Relaxed crystal structures

Bi3AsTe3 (P21/m), relaxed in r2SCAN+rVV10:
{"group": "P2_1/m", "cell": {"a": 8.811, "b": 4.335, "c": 12.25, "beta": 90.6}, "sites": [["Bi", "2e", 0.0887, 0.25, 0.372], ["Bi", "2e", 0.1245, 0.25, 0.8703], ["Bi", "2e", 0.6139, 0.25, 0.3596], ["As", "2e", 0.1251, 0.25, 0.6265], ["Te", "2e", 0.1377, 0.25, 0.1291], ["Te", "2e", 0.6235, 0.25, 0.1186], ["Te", "2e", 0.6249, 0.25, 0.6332]]}

GdBi17As6Te18 (P1), relaxed in r2SCAN+rVV10:
{"group": "P1", "cell": {"a": 9.764, "b": 12.991, "c": 13.075, "alpha": 70.74, "beta": 82.05, "gamma": 63.78}, "sites": [["Gd", "1a", 0.102, 0.2588, 0.3739], ["Bi", "1a", 0.1298, 0.5729, 0.3889], ["Bi", "1a", 0.1318, 0.9094, 0.3866], ["Bi", "1a", 0.9104, 0.7348, 0.6312], ["Bi", "1a", 0.9104, 0.399, 0.6316], ["Bi", "1a", 0.9125, 0.0686, 0.6316], ["Bi", "1a", 0.1319, 0.0793, 0.8778], ["Bi", "1a", 0.1331, 0.4108, 0.8821], ["Bi", "1a", 0.1335, 0.744, 0.8843], ["Bi", "1a", 0.8708, 0.916, 0.1306], ["Bi", "1a", 0.8633, 0.5864, 0.1309], ["Bi", "1a", 0.8665, 0.2483, 0.1292], ["Bi", "1a", 0.6521, 0.0771, 0.3588], ["Bi", "1a", 0.6478, 0.4112, 0.3565], ["Bi", "1a", 0.6461, 0.7511, 0.358], ["Bi", "1a", 0.3848, 0.9071, 0.6421], ["Bi", "1a", 0.386, 0.572, 0.6437], ["Bi", "1a", 0.3841, 0.238, 0.6428], ["As", "1a", 0.1253, 0.1693, 0.6166], ["As", "1a", 0.1261, 0.4991, 0.6242], ["As", "1a", 0.1266, 0.8335, 0.6212], ["As", "1a", 0.8701, 0.8383, 0.3651], ["As", "1a", 0.8669, 0.5047, 0.3657], ["As", "1a", 0.8708, 0.1716, 0.3641], ["Te", "1a", 0.1287, 0.9992, 0.1231], ["Te", "1a", 0.1309, 0.3307, 0.127], ["Te", "1a", 0.1292, 0.6644, 0.1262], ["Te", "1a", 0.8679, 0.0037, 0.8669], ["Te", "1a", 0.8689, 0.6709, 0.8668], ["Te", "1a", 0.8673, 0.339, 0.8673], ["Te", "1a", 0.6132, 0.1718, 0.1194], ["Te", "1a", 0.6116, 0.5055, 0.1183], ["Te", "1a", 0.6124, 0.8389, 0.1186], ["Te", "1a", 0.3862, 0.8277, 0.8819], ["Te", "1a", 0.3871, 0.4932, 0.8825], ["Te", "1a", 0.3859, 0.1605, 0.8822], ["Te", "1a", 0.6261, 0.9982, 0.6273], ["Te", "1a", 0.6256, 0.3316, 0.6262], ["Te", "1a", 0.6249, 0.6666, 0.6266], ["Te", "1a", 0.3622, 0.0094, 0.372], ["Te", "1a", 0.3644, 0.6698, 0.3716], ["Te", "1a", 0.3609, 0.3341, 0.3736]]}

Bi3AsTe3 (Pm), relaxed in r2SCAN+rVV10:
{"group": "Pm", "cell": {"a": 8.79, "b": 4.337, "c": 12.373, "beta": 90.37}, "sites": [["Bi", "1a", 0.131, 0, 0.388], ["Bi", "1b", 0.9145, 0.5, 0.6301], ["Bi", "1a", 0.1354, 0, 0.8837], ["Bi", "1b", 0.8705, 0.5, 0.1301], ["Bi", "1a", 0.6553, 0, 0.3572], ["Bi", "1b", 0.3895, 0.5, 0.641], ["As", "1a", 0.1289, 0, 0.6194], ["As", "1b", 0.8718, 0.5, 0.3631], ["Te", "1a", 0.1312, 0, 0.1232], ["Te", "1b", 0.8723, 0.5, 0.8642], ["Te", "1a", 0.6163, 0, 0.1191], ["Te", "1b", 0.3887, 0.5, 0.8793], ["Te", "1a", 0.6284, 0, 0.6253], ["Te", "1b", 0.367, 0.5, 0.3693]]}

GdYBi16As6Te18 (P1), relaxed in r2SCAN+rVV10:
{"group": "P1", "cell": {"a": 9.707, "b": 13.015, "c": 13.016, "alpha": 70.76, "beta": 82.23, "gamma": 63.51}, "sites": [["Gd", "1a", 0.1067, 0.2573, 0.3761], ["Bi", "1a", 0.1253, 0.574, 0.3876], ["Bi", "1a", 0.1296, 0.9107, 0.3843], ["Y", "1a", 0.8861, 0.7491, 0.6207], ["Bi", "1a", 0.89, 0.398, 0.6302], ["Bi", "1a", 0.894, 0.0659, 0.6336], ["Bi", "1a", 0.1341, 0.0796, 0.8764], ["Bi", "1a", 0.129, 0.4137, 0.8807], ["Bi", "1a", 0.1332, 0.7437, 0.8827], ["Bi", "1a", 0.8707, 0.9136, 0.1341], ["Bi", "1a", 0.8641, 0.5872, 0.1259], ["Bi", "1a", 0.8685, 0.2461, 0.1306], ["Bi", "1a", 0.6504, 0.0782, 0.3613], ["Bi", "1a", 0.6477, 0.4117, 0.3563], ["Bi", "1a", 0.6446, 0.7472, 0.3614], ["Bi", "1a", 0.3678, 0.9046, 0.6416], ["Bi", "1a", 0.3668, 0.572, 0.6425], ["Bi", "1a", 0.354, 0.2499, 0.6415], ["As", "1a", 0.1226, 0.1692, 0.6206], ["As", "1a", 0.1237, 0.5023, 0.6263], ["As", "1a", 0.1258, 0.8321, 0.6242], ["As", "1a", 0.8741, 0.834, 0.3763], ["As", "1a", 0.872, 0.5033, 0.3679], ["As", "1a", 0.874, 0.1696, 0.3686], ["Te", "1a", 0.1316, 0.9972, 0.1257], ["Te", "1a", 0.1319, 0.3296, 0.1283], ["Te", "1a", 0.1318, 0.6631, 0.1277], ["Te", "1a", 0.8675, 0.0044, 0.8724], ["Te", "1a", 0.8697, 0.6727, 0.8663], ["Te", "1a", 0.8666, 0.3395, 0.87], ["Te", "1a", 0.6132, 0.1704, 0.1205], ["Te", "1a", 0.6116, 0.5054, 0.1172], ["Te", "1a", 0.612, 0.8395, 0.1199], ["Te", "1a", 0.3883, 0.8276, 0.8817], ["Te", "1a", 0.3885, 0.4934, 0.8816], ["Te", "1a", 0.3874, 0.1617, 0.8803], ["Te", "1a", 0.631, 0.9947, 0.6274], ["Te", "1a", 0.6267, 0.3317, 0.6257], ["Te", "1a", 0.6317, 0.6682, 0.6283], ["Te", "1a", 0.3663, 0.0084, 0.3715], ["Te", "1a", 0.3684, 0.67, 0.3696], ["Te", "1a", 0.366, 0.3347, 0.3706]]}

GdBi17As6Te17S (P1), relaxed in r2SCAN+rVV10:
{"group": "P1", "cell": {"a": 9.771, "b": 12.95, "c": 13.065, "alpha": 70.64, "beta": 82.38, "gamma": 63.88}, "sites": [["Gd", "1a", 0.8924, 0.7436, 0.62], ["Bi", "1a", 0.0972, 0.2542, 0.3911], ["Bi", "1a", 0.0956, 0.5867, 0.3899], ["Bi", "1a", 0.0968, 0.9208, 0.39], ["Bi", "1a", 0.8659, 0.419, 0.6364], ["Bi", "1a", 0.8638, 0.0842, 0.6377], ["Bi", "1a", 0.1324, 0.0772, 0.8864], ["Bi", "1a", 0.129, 0.4121, 0.8845], ["Bi", "1a", 0.1262, 0.7437, 0.8852], ["Bi", "1a", 0.8825, 0.9093, 0.1374], ["Bi", "1a", 0.8858, 0.5725, 0.1323], ["Bi", "1a", 0.8862, 0.2448, 0.1389], ["Bi", "1a", 0.6157, 0.0936, 0.3562], ["Bi", "1a", 0.6234, 0.4268, 0.347], ["Bi", "1a", 0.6156, 0.7575, 0.354], ["Bi", "1a", 0.3444, 0.9244, 0.6382], ["Bi", "1a", 0.3457, 0.5921, 0.6355], ["Bi", "1a", 0.3489, 0.2521, 0.6352], ["As", "1a", 0.1224, 0.167, 0.6228], ["As", "1a", 0.1255, 0.4997, 0.6218], ["As", "1a", 0.1228, 0.8343, 0.6224], ["As", "1a", 0.8819, 0.829, 0.3766], ["As", "1a", 0.8852, 0.4964, 0.3719], ["As", "1a", 0.8852, 0.1621, 0.3745], ["Te", "1a", 0.1479, 0.9932, 0.1264], ["Te", "1a", 0.1555, 0.3226, 0.1235], ["Te", "1a", 0.1474, 0.656, 0.1245], ["Te", "1a", 0.8667, 0.0027, 0.8752], ["Te", "1a", 0.8685, 0.6682, 0.8672], ["Te", "1a", 0.8663, 0.3362, 0.8736], ["Te", "1a", 0.6333, 0.1674, 0.1162], ["S", "1a", 0.6727, 0.4776, 0.1383], ["Te", "1a", 0.6326, 0.8318, 0.1142], ["Te", "1a", 0.3829, 0.8303, 0.8746], ["Te", "1a", 0.3852, 0.4984, 0.871], ["Te", "1a", 0.3877, 0.1624, 0.8708], ["Te", "1a", 0.6326, 0.9924, 0.6228], ["Te", "1a", 0.6282, 0.3351, 0.6159], ["Te", "1a", 0.6317, 0.6694, 0.6211], ["Te", "1a", 0.38, 0.0033, 0.3559], ["Te", "1a", 0.381, 0.6707, 0.3485], ["Te", "1a", 0.3818, 0.3398, 0.3496]]}

GdBi16InAs6Te18 (P1), relaxed in r2SCAN+rVV10:
{"group": "P1", "cell": {"a": 9.78, "b": 12.995, "c": 13.033, "alpha": 70.51, "beta": 82.52, "gamma": 63.82}, "sites": [["Gd", "1a", 0.8913, 0.744, 0.6206], ["Bi", "1a", 0.0902, 0.2571, 0.3893], ["Bi", "1a", 0.0895, 0.5866, 0.39], ["Bi", "1a", 0.0908, 0.9251, 0.3908], ["Bi", "1a", 0.872, 0.4215, 0.635], ["Bi", "1a", 0.87, 0.0788, 0.6364], ["Bi", "1a", 0.1347, 0.0769, 0.8862], ["Bi", "1a", 0.1291, 0.4122, 0.8852], ["Bi", "1a", 0.128, 0.743, 0.8867], ["Bi", "1a", 0.8832, 0.9086, 0.1397], ["Bi", "1a", 0.8891, 0.5759, 0.1348], ["Bi", "1a", 0.8894, 0.2379, 0.1404], ["Bi", "1a", 0.6126, 0.0951, 0.3561], ["In", "1a", 0.5919, 0.4312, 0.3644], ["Bi", "1a", 0.6113, 0.7587, 0.3546], ["Bi", "1a", 0.3444, 0.9259, 0.6365], ["Bi", "1a", 0.3469, 0.5932, 0.635], ["Bi", "1a", 0.3475, 0.252, 0.6338], ["As", "1a", 0.1211, 0.1677, 0.6222], ["As", "1a", 0.1253, 0.4999, 0.6227], ["As", "1a", 0.1223, 0.8345, 0.6233], ["As", "1a", 0.8784, 0.8302, 0.3777], ["As", "1a", 0.879, 0.4988, 0.3716], ["As", "1a", 0.8771, 0.1656, 0.3728], ["Te", "1a", 0.153, 0.9883, 0.1266], ["Te", "1a", 0.1528, 0.3228, 0.1252], ["Te", "1a", 0.1523, 0.6582, 0.1263], ["Te", "1a", 0.8671, 0.0053, 0.873], ["Te", "1a", 0.8697, 0.6686, 0.8682], ["Te", "1a", 0.8655, 0.3354, 0.8718], ["Te", "1a", 0.6338, 0.1658, 0.1151], ["Te", "1a", 0.6374, 0.4899, 0.1393], ["Te", "1a", 0.6336, 0.8333, 0.1139], ["Te", "1a", 0.384, 0.8305, 0.8742], ["Te", "1a", 0.3839, 0.4971, 0.8739], ["Te", "1a", 0.3885, 0.1636, 0.8714], ["Te", "1a", 0.6321, 0.9927, 0.6234], ["Te", "1a", 0.6318, 0.3392, 0.6], ["Te", "1a", 0.631, 0.6691, 0.6234], ["Te", "1a", 0.3771, 0.0048, 0.3553], ["Te", "1a", 0.3753, 0.672, 0.3588], ["Te", "1a", 0.375, 0.338, 0.3546]]}

GdBi16ScAs6Te18 (P1), relaxed in r2SCAN+rVV10:
{"group": "P1", "cell": {"a": 9.666, "b": 12.976, "c": 13.015, "alpha": 70.52, "beta": 82.42, "gamma": 63.57}, "sites": [["Gd", "1a", 0.1117, 0.2516, 0.3771], ["Sc", "1a", 0.8894, 0.745, 0.623], ["Bi", "1a", 0.1021, 0.5941, 0.3905], ["Bi", "1a", 0.1028, 0.9263, 0.3903], ["Bi", "1a", 0.872, 0.4169, 0.6339], ["Bi", "1a", 0.871, 0.0841, 0.6383], ["Bi", "1a", 0.1337, 0.079, 0.8812], ["Bi", "1a", 0.1307, 0.4148, 0.8819], ["Bi", "1a", 0.1299, 0.7458, 0.8854], ["Bi", "1a", 0.8721, 0.9134, 0.141], ["Bi", "1a", 0.8683, 0.5869, 0.1267], ["Bi", "1a", 0.8689, 0.2452, 0.1356], ["Bi", "1a", 0.6262, 0.0958, 0.3642], ["Bi", "1a", 0.6277, 0.4306, 0.3544], ["Bi", "1a", 0.6381, 0.7472, 0.3595], ["Bi", "1a", 0.3471, 0.9225, 0.6421], ["Bi", "1a", 0.3479, 0.5932, 0.6398], ["Bi", "1a", 0.3486, 0.2526, 0.6409], ["As", "1a", 0.1236, 0.1667, 0.6214], ["As", "1a", 0.12, 0.5073, 0.6271], ["As", "1a", 0.1127, 0.8324, 0.6259], ["As", "1a", 0.874, 0.8285, 0.3863], ["As", "1a", 0.8751, 0.5019, 0.3653], ["As", "1a", 0.8714, 0.1682, 0.3728], ["Te", "1a", 0.1367, 0.994, 0.1282], ["Te", "1a", 0.1359, 0.3277, 0.1281], ["Te", "1a", 0.1378, 0.6585, 0.1292], ["Te", "1a", 0.8648, 0.0027, 0.8774], ["Te", "1a", 0.8708, 0.6734, 0.8576], ["Te", "1a", 0.8672, 0.3374, 0.8725], ["Te", "1a", 0.6146, 0.1683, 0.1206], ["Te", "1a", 0.6127, 0.5052, 0.1149], ["Te", "1a", 0.6148, 0.8401, 0.1173], ["Te", "1a", 0.3888, 0.8274, 0.8809], ["Te", "1a", 0.3898, 0.4962, 0.878], ["Te", "1a", 0.3897, 0.1611, 0.8788], ["Te", "1a", 0.6386, 0.9841, 0.627], ["Te", "1a", 0.6258, 0.3347, 0.6232], ["Te", "1a", 0.6418, 0.6704, 0.6238], ["Te", "1a", 0.3674, 0.0044, 0.3704], ["Te", "1a", 0.3698, 0.6725, 0.3625], ["Te", "1a", 0.3676, 0.335, 0.3679]]}

GdYBi22As8Te24 (P1), relaxed in r2SCAN+rVV10:
{"group": "P1", "cell": {"a": 9.709, "b": 17.332, "c": 13.076, "alpha": 70.61, "beta": 82.31, "gamma": 63.54}, "sites": [["Gd", "1a", 0.1149, 0.9408, 0.374], ["Y", "1a", 0.8897, 0.3102, 0.6214], ["Bi", "1a", 0.0959, 0.1906, 0.3897], ["Bi", "1a", 0.099, 0.4412, 0.3922], ["Bi", "1a", 0.1008, 0.6902, 0.3896], ["Bi", "1a", 0.8707, 0.5622, 0.6393], ["Bi", "1a", 0.8806, 0.8103, 0.6383], ["Bi", "1a", 0.8728, 0.059, 0.6332], ["Bi", "1a", 0.1286, 0.0614, 0.8817], ["Bi", "1a", 0.1302, 0.3079, 0.8865], ["Bi", "1a", 0.1342, 0.5574, 0.8876], ["Bi", "1a", 0.1324, 0.8096, 0.881], ["Bi", "1a", 0.8745, 0.1888, 0.13], ["Bi", "1a", 0.8778, 0.4344, 0.1392], ["Bi", "1a", 0.883, 0.6826, 0.1392], ["Bi", "1a", 0.8796, 0.9316, 0.1361], ["Bi", "1a", 0.6282, 0.0695, 0.3542], ["Bi", "1a", 0.6241, 0.3131, 0.3591], ["Bi", "1a", 0.6193, 0.5683, 0.359], ["Bi", "1a", 0.6319, 0.8198, 0.3579], ["Bi", "1a", 0.351, 0.1924, 0.6364], ["Bi", "1a", 0.3515, 0.4412, 0.6379], ["Bi", "1a", 0.3503, 0.6914, 0.6397], ["Bi", "1a", 0.3473, 0.9399, 0.6417], ["As", "1a", 0.1232, 0.1272, 0.6247], ["As", "1a", 0.1221, 0.3758, 0.6242], ["As", "1a", 0.1226, 0.6257, 0.623], ["As", "1a", 0.1258, 0.877, 0.6164], ["As", "1a", 0.8795, 0.1244, 0.3684], ["As", "1a", 0.8765, 0.3743, 0.3787], ["As", "1a", 0.878, 0.6251, 0.374], ["As", "1a", 0.8804, 0.8751, 0.3699], ["Te", "1a", 0.1434, 0.996, 0.126], ["Te", "1a", 0.1455, 0.2447, 0.1277], ["Te", "1a", 0.1464, 0.4941, 0.1282], ["Te", "1a", 0.1466, 0.7454, 0.1246], ["Te", "1a", 0.8674, 0.0031, 0.8711], ["Te", "1a", 0.8689, 0.254, 0.8665], ["Te", "1a", 0.8659, 0.5021, 0.8764], ["Te", "1a", 0.8665, 0.7527, 0.8734], ["Te", "1a", 0.6228, 0.1277, 0.1157], ["Te", "1a", 0.6227, 0.3794, 0.117], ["Te", "1a", 0.6252, 0.6269, 0.1189], ["Te", "1a", 0.6239, 0.8765, 0.1177], ["Te", "1a", 0.388, 0.1229, 0.8739], ["Te", "1a", 0.3875, 0.3726, 0.8754], ["Te", "1a", 0.3881, 0.6212, 0.8772], ["Te", "1a", 0.3874, 0.8716, 0.8777], ["Te", "1a", 0.6275, 1.0003, 0.6217], ["Te", "1a", 0.6341, 0.2514, 0.623], ["Te", "1a", 0.6328, 0.4949, 0.6239], ["Te", "1a", 0.6271, 0.7507, 0.6239], ["Te", "1a", 0.3728, 0.002, 0.3662], ["Te", "1a", 0.3735, 0.254, 0.3587], ["Te", "1a", 0.3757, 0.5028, 0.3609], ["Te", "1a", 0.3738, 0.7547, 0.3662]]}
